Relaxed structures from a DFT study of these cases:
- the reaction Al* + F* + C2H6(g) → Al(C2H5)* + HF(g) at a top Al atom (originally bonded to 2 O and 2 F) on amorphous Al2O3 with 7.2 F per nm²
- the reaction Al(C2H5)* + 2 F* → Al vacancy + AlF2(C2H5)(g) at a top Al atom (originally bonded to 2 O and 2 F) on amorphous Al2O3 with 7.2 F per nm²
- the reaction Al* + 3 F* → Al vacancy + AlF3(g) at a top Al atom (originally bonded to 2 O and 2 F) on amorphous Al2O3 with 7.2 F per nm²
- the reaction Al* + 3 F* + C2H6(g) → Al vacancy + AlF2(C2H5)(g) + HF(g) at a top Al atom (originally bonded to 2 O and 2 F) on amorphous Al2O3 with 7.2 F per nm²
- gaseous AlF2(C2H5)
- the reaction Al* + F* + Zn(C2H5)2(g) → Al(C2H5)* + ZnF(C2H5)(g) at a top Al atom (originally bonded to 2 O and 2 F) on amorphous Al2O3 with 7.2 F per nm²
- the reaction Al* + 3 F* + Zn(C2H5)2(g) → Al vacancy + AlF2(C2H5)(g) + ZnF(C2H5)(g) at a top Al atom (originally bonded to 2 O and 2 F) on amorphous Al2O3 with 7.2 F per nm²
- a top Al atom (originally bonded to 2 O and 2 F) carrying 1 C2H5 (the surface has 1 F fewer) on amorphous Al2O3 with 7.2 F per nm²

They can include metastable forms and reference structures, such as a clean host or a free molecule. Learned potentials proposed many of the starting structures, and made any amorphous part.

A slab (Al36C2F7H11O53), relaxed in r2SCAN+rVV10 with the first 52 atoms held:
109
Lattice="10.3634 0 0 -0.0736 10.699 0 0 0 30" pbc="T T F"
H 0.559 4.656 6
H 9.607 0.713 6.199
H 5.632 10.403 6.731
O 0.467 5.129 6.829
O 9.748 10.666 6.761
H 9.216 6.821 7.071
O 5.081 10.394 7.52
H 5.85 3.325 7.611
H 1.074 0.032 7.696
O 8.667 6.339 7.703
O 9.895 2.857 7.856
O 7.309 9.059 7.923
O 7.394 1.112 8.008
O 5.21 2.731 8.013
O 2.407 3.369 8.13
Al 9.449 4.684 8.081
Al 1.776 5.05 8.104
O 2.843 6.349 8.106
Al 8.641 10.293 8.097
O 1.708 0.529 8.281
Al 1.059 2.227 8.485
Al 5.694 1.061 8.626
O 7.882 4.029 8.639
O 9.609 8.793 8.656
Al 8.473 2.212 8.85
Al 5.698 9.097 8.78
Al 8.071 7.672 8.858
O 3.776 9.044 9.201
Al 3.864 3.176 9.336
O 0.419 4.942 9.326
O 9.387 0.712 9.424
Al 3.141 7.388 9.432
O 4.031 1.361 9.509
O 6.329 7.542 9.528
Al 2.936 10.63 9.5
O 5.972 10.427 9.972
Al 6.879 4.149 10.114
O 0.801 2.328 10.245
O 5.134 4.168 10.174
Al 10.305 8.272 10.16
O 1.593 7.613 10.329
O 9.011 7.104 10.36
O 7.605 2.534 10.503
O 2.728 4.054 10.619
Al 0.226 0.58 10.739
O 4.096 6.629 10.674
Al 0.954 4.024 10.781
O 1.936 10.629 10.955
O 7.274 5.504 11.122
Al 5.875 6.843 11.183
O 9.971 9.604 11.252
Al 4.009 4.947 11.604
Al 5.907 10.123 11.65
Al 8.89 5.89 11.677
O 10.036 4.496 11.903
Al 1.991 7.337 12.037
Al 8.094 1.86 12.081
O 9.794 1.277 12.246
O 6.342 8.454 12.197
O 2.369 5.739 12.418
O 6.952 0.589 12.538
O 5.287 5.87 12.579
O 4.433 10.579 12.575
O 0.322 7.495 12.698
Al 2.587 10.454 12.692
Al 10.047 9.174 12.93
O 2.828 8.538 13.043
O 8.03 3.187 13.234
O 3.715 3.944 13.182
O 2.304 1.514 13.278
O 8.699 5.898 13.497
O 0.946 10.198 13.55
Al 0.531 1.22 13.7
Al 9.63 4.154 13.746
Al 5.529 0.524 13.938
Al 7.031 8.546 13.897
O 8.777 8.577 13.93
Al 2.426 4.947 14.033
O 5.473 2.272 14.102
Al 3.625 2.436 14.096
Al 5.189 5.905 14.29
Al 10.14 6.826 14.316
O 0.674 5.25 14.383
O 0.006 2.662 14.544
Al 6.92 3.126 14.637
Al 2.866 7.921 14.719
O 3.507 6.262 14.799
O 6.49 7.11 14.755
O 6.536 10.059 14.763
F 9.488 0.308 14.972
F 3.99 0.732 14.956
O 6.23 4.707 15.062
Al 7.716 5.78 15.081
F 1.153 7.742 15.173
F 2.714 3.475 15.262
O 8.642 4.273 15.446
O 7.688 1.896 15.736
F 3.69 8.904 15.741
Al 7.918 0.111 15.792
F 9.061 6.77 15.794
Al 9.292 2.724 15.976
H 8.501 8.927 17.321
F 9.975 2.377 17.427
H 5.956 9.105 17.534
C 8.003 9.891 17.483
H 8.675 10.451 18.143
C 6.644 9.667 18.169
H 6.151 10.615 18.402
H 6.745 9.122 19.111

A slab (Al36C2F7H11O53), relaxed in r2SCAN+rVV10 with the first 52 atoms held:
109
Lattice="10.3634 0 0 -0.0736 10.699 0 0 0 30" pbc="T T F"
H 0.559 4.656 6
H 9.607 0.713 6.199
H 5.632 10.403 6.731
O 0.467 5.129 6.829
O 9.748 10.666 6.761
H 9.216 6.821 7.071
O 5.081 10.394 7.52
H 5.85 3.325 7.611
H 1.074 0.032 7.696
O 8.667 6.339 7.703
O 9.895 2.857 7.856
O 7.309 9.059 7.923
O 7.394 1.112 8.008
O 5.21 2.731 8.013
O 2.407 3.369 8.13
Al 9.449 4.684 8.081
Al 1.776 5.05 8.104
O 2.843 6.349 8.106
Al 8.641 10.293 8.097
O 1.708 0.529 8.281
Al 1.059 2.227 8.485
Al 5.694 1.061 8.626
O 7.882 4.029 8.639
O 9.609 8.793 8.656
Al 8.473 2.212 8.85
Al 5.698 9.097 8.78
Al 8.071 7.672 8.858
O 3.776 9.044 9.201
Al 3.864 3.176 9.336
O 0.419 4.942 9.326
O 9.387 0.712 9.424
Al 3.141 7.388 9.432
O 4.031 1.361 9.509
O 6.329 7.542 9.528
Al 2.936 10.63 9.5
O 5.972 10.427 9.972
Al 6.879 4.149 10.114
O 0.801 2.328 10.245
O 5.134 4.168 10.174
Al 10.305 8.272 10.16
O 1.593 7.613 10.329
O 9.011 7.104 10.36
O 7.605 2.534 10.503
O 2.728 4.054 10.619
Al 0.226 0.58 10.739
O 4.096 6.629 10.674
Al 0.954 4.024 10.781
O 1.936 10.629 10.955
O 7.274 5.504 11.122
Al 5.875 6.843 11.183
O 9.971 9.604 11.252
Al 4.009 4.947 11.604
Al 5.907 10.123 11.65
Al 8.89 5.89 11.677
O 10.037 4.496 11.905
Al 1.99 7.337 12.038
Al 8.094 1.859 12.082
O 9.795 1.28 12.242
O 6.341 8.454 12.198
O 2.369 5.738 12.418
O 6.953 0.587 12.541
O 5.287 5.87 12.578
O 4.433 10.578 12.575
O 0.321 7.496 12.7
Al 2.587 10.455 12.692
Al 10.046 9.175 12.931
O 2.83 8.537 13.043
O 8.032 3.186 13.236
O 3.716 3.946 13.183
O 2.303 1.515 13.277
O 8.698 5.897 13.498
O 0.949 10.197 13.549
Al 0.527 1.218 13.699
Al 9.632 4.155 13.747
Al 5.529 0.524 13.937
Al 7.029 8.544 13.897
O 8.775 8.576 13.931
Al 2.425 4.948 14.033
O 5.472 2.272 14.101
Al 3.624 2.435 14.094
Al 5.189 5.902 14.289
Al 10.139 6.828 14.318
O 0.674 5.251 14.384
O 0.009 2.663 14.546
Al 6.919 3.124 14.637
Al 2.866 7.922 14.719
O 3.508 6.262 14.8
O 6.489 7.107 14.754
O 6.533 10.057 14.767
F 9.472 0.315 14.912
F 3.989 0.733 14.956
O 6.231 4.705 15.062
Al 7.716 5.78 15.082
F 1.153 7.742 15.173
F 2.714 3.475 15.263
O 8.645 4.274 15.45
O 7.689 1.893 15.734
F 3.684 8.907 15.743
Al 7.926 0.108 15.779
F 9.058 6.775 15.795
Al 9.291 2.723 15.975
F 9.965 2.346 17.424
H 7.83 8.875 17.395
C 8.114 9.93 17.484
H 9.182 9.926 17.726
H 6.25 10.586 18.437
C 7.326 10.584 18.631
H 7.707 0.922 18.78
H 7.48 10.063 19.58

A slab (Al36C2F7H11O53), relaxed in r2SCAN+rVV10 with the first 52 atoms held:
109
Lattice="10.3634 0 0 -0.0736 10.699 0 0 0 30" pbc="T T F"
H 0.559 4.656 6
H 9.607 0.713 6.199
H 5.632 10.403 6.731
O 0.467 5.129 6.829
O 9.748 10.666 6.761
H 9.216 6.821 7.071
O 5.081 10.394 7.52
H 5.85 3.325 7.611
H 1.074 0.032 7.696
O 8.667 6.339 7.703
O 9.895 2.857 7.856
O 7.309 9.059 7.923
O 7.394 1.112 8.008
O 5.21 2.731 8.013
O 2.407 3.369 8.13
Al 9.449 4.684 8.081
Al 1.776 5.05 8.104
O 2.843 6.349 8.106
Al 8.641 10.293 8.097
O 1.708 0.529 8.281
Al 1.059 2.227 8.485
Al 5.694 1.061 8.626
O 7.882 4.029 8.639
O 9.609 8.793 8.656
Al 8.473 2.212 8.85
Al 5.698 9.097 8.78
Al 8.071 7.672 8.858
O 3.776 9.044 9.201
Al 3.864 3.176 9.336
O 0.419 4.942 9.326
O 9.387 0.712 9.424
Al 3.141 7.388 9.432
O 4.031 1.361 9.509
O 6.329 7.542 9.528
Al 2.936 10.63 9.5
O 5.972 10.427 9.972
Al 6.879 4.149 10.114
O 0.801 2.328 10.245
O 5.134 4.168 10.174
Al 10.305 8.272 10.16
O 1.593 7.613 10.329
O 9.011 7.104 10.36
O 7.605 2.534 10.503
O 2.728 4.054 10.619
Al 0.226 0.58 10.739
O 4.096 6.629 10.674
Al 0.954 4.024 10.781
O 1.936 10.629 10.955
O 7.274 5.504 11.122
Al 5.875 6.843 11.183
O 9.971 9.604 11.252
Al 4.009 4.947 11.604
Al 5.906 10.124 11.65
Al 8.89 5.891 11.677
O 10.036 4.496 11.903
Al 1.99 7.337 12.037
Al 8.094 1.859 12.082
O 9.794 1.279 12.243
O 6.339 8.455 12.198
O 2.369 5.739 12.419
O 6.951 0.589 12.539
O 5.287 5.87 12.578
O 4.432 10.581 12.575
O 0.32 7.495 12.7
Al 2.586 10.455 12.692
Al 10.045 9.174 12.931
O 2.831 8.537 13.041
O 8.032 3.185 13.237
O 3.715 3.943 13.182
O 2.301 1.515 13.278
O 8.7 5.898 13.497
O 0.949 10.195 13.55
Al 0.525 1.216 13.702
Al 9.631 4.154 13.745
Al 5.527 0.526 13.938
Al 7.027 8.547 13.898
O 8.774 8.582 13.931
Al 2.427 4.946 14.033
O 5.474 2.273 14.107
Al 3.624 2.434 14.096
Al 5.19 5.902 14.29
Al 10.143 6.824 14.318
O 0.676 5.248 14.383
O 0.01 2.665 14.544
Al 6.923 3.125 14.642
Al 2.871 7.921 14.717
O 3.51 6.26 14.799
O 6.49 7.109 14.753
O 6.531 10.06 14.767
F 9.481 0.323 14.923
F 3.986 0.733 14.955
O 6.232 4.706 15.063
Al 7.717 5.782 15.081
F 1.159 7.737 15.17
F 2.715 3.476 15.264
O 8.642 4.274 15.447
O 7.695 1.892 15.741
F 3.695 8.906 15.736
Al 7.927 0.104 15.78
F 9.061 6.773 15.793
Al 9.296 2.728 15.975
H 10.198 9.143 17.006
H 7.679 8.846 17.329
F 9.979 2.381 17.427
C 8.162 9.827 17.424
C 9.641 9.646 17.801
H 10.128 10.607 17.978
H 7.629 10.32 18.245
H 9.76 9.046 18.707

A slab (Al36C2F7H11O53), relaxed in r2SCAN+rVV10 with the first 52 atoms held:
109
Lattice="10.3634 0 0 -0.0736 10.699 0 0 0 30" pbc="T T F"
H 0.559 4.656 6
H 9.607 0.713 6.199
H 5.632 10.403 6.731
O 0.467 5.129 6.829
O 9.748 10.666 6.761
H 9.216 6.821 7.071
O 5.081 10.394 7.52
H 5.85 3.325 7.611
H 1.074 0.032 7.696
O 8.667 6.339 7.703
O 9.895 2.857 7.856
O 7.309 9.059 7.923
O 7.394 1.112 8.008
O 5.21 2.731 8.013
O 2.407 3.369 8.13
Al 9.449 4.684 8.081
Al 1.776 5.05 8.104
O 2.843 6.349 8.106
Al 8.641 10.293 8.097
O 1.708 0.529 8.281
Al 1.059 2.227 8.485
Al 5.694 1.061 8.626
O 7.882 4.029 8.639
O 9.609 8.793 8.656
Al 8.473 2.212 8.85
Al 5.698 9.097 8.78
Al 8.071 7.672 8.858
O 3.776 9.044 9.201
Al 3.864 3.176 9.336
O 0.419 4.942 9.326
O 9.387 0.712 9.424
Al 3.141 7.388 9.432
O 4.031 1.361 9.509
O 6.329 7.542 9.528
Al 2.936 10.63 9.5
O 5.972 10.427 9.972
Al 6.879 4.149 10.114
O 0.801 2.328 10.245
O 5.134 4.168 10.174
Al 10.305 8.272 10.16
O 1.593 7.613 10.329
O 9.011 7.104 10.36
O 7.605 2.534 10.503
O 2.728 4.054 10.619
Al 0.226 0.58 10.739
O 4.096 6.629 10.674
Al 0.954 4.024 10.781
O 1.936 10.629 10.955
O 7.274 5.504 11.122
Al 5.875 6.843 11.183
O 9.971 9.604 11.252
Al 4.009 4.947 11.604
Al 5.924 10.069 11.638
Al 8.895 5.877 11.676
O 9.998 4.428 11.883
Al 1.967 7.314 12.025
Al 8.127 1.902 12.082
O 6.38 8.431 12.22
O 9.811 1.287 12.264
O 2.346 5.715 12.403
O 6.967 0.606 12.49
O 5.278 5.877 12.583
O 0.32 7.483 12.677
Al 2.601 10.405 12.714
O 4.482 10.56 12.66
Al 10.062 9.14 12.919
O 2.829 8.533 12.97
O 3.732 3.969 13.179
O 7.883 3.147 13.28
O 8.705 5.894 13.437
O 0.943 10.191 13.514
O 2.42 1.387 13.565
Al 5.761 0.492 13.838
Al 0.494 1.19 13.781
Al 9.516 4.226 13.772
Al 7.079 8.421 13.944
O 8.824 8.547 13.968
Al 3.599 2.562 14.131
Al 2.377 5.026 14.052
Al 5.212 5.895 14.304
Al 10.015 6.826 14.307
O 0.631 5.271 14.399
O 5.278 2.03 14.476
O 10.313 2.693 14.522
Al 2.842 7.981 14.674
O 6.623 10.007 14.747
Al 6.876 3.125 14.771
O 3.503 6.334 14.773
O 6.477 7.058 14.845
F 9.561 0.31 14.98
F 1.15 7.773 15.126
O 6.056 4.621 15.153
F 2.682 3.571 15.277
O 8.512 4.23 15.484
F 3.59 9.235 15.464
O 7.696 1.815 15.746
Al 7.986 0.04 15.829
Al 7.497 5.752 15.789
F 9.065 6.741 15.82
Al 9.272 2.719 15.984
H 10.232 9.046 17.053
F 10.014 2.302 17.386
F 7.124 5.897 17.396
H 7.712 8.761 17.358
C 8.197 9.74 17.456
C 9.672 9.548 17.846
H 10.163 10.503 18.04
H 7.662 10.234 18.275
H 9.769 8.936 18.745
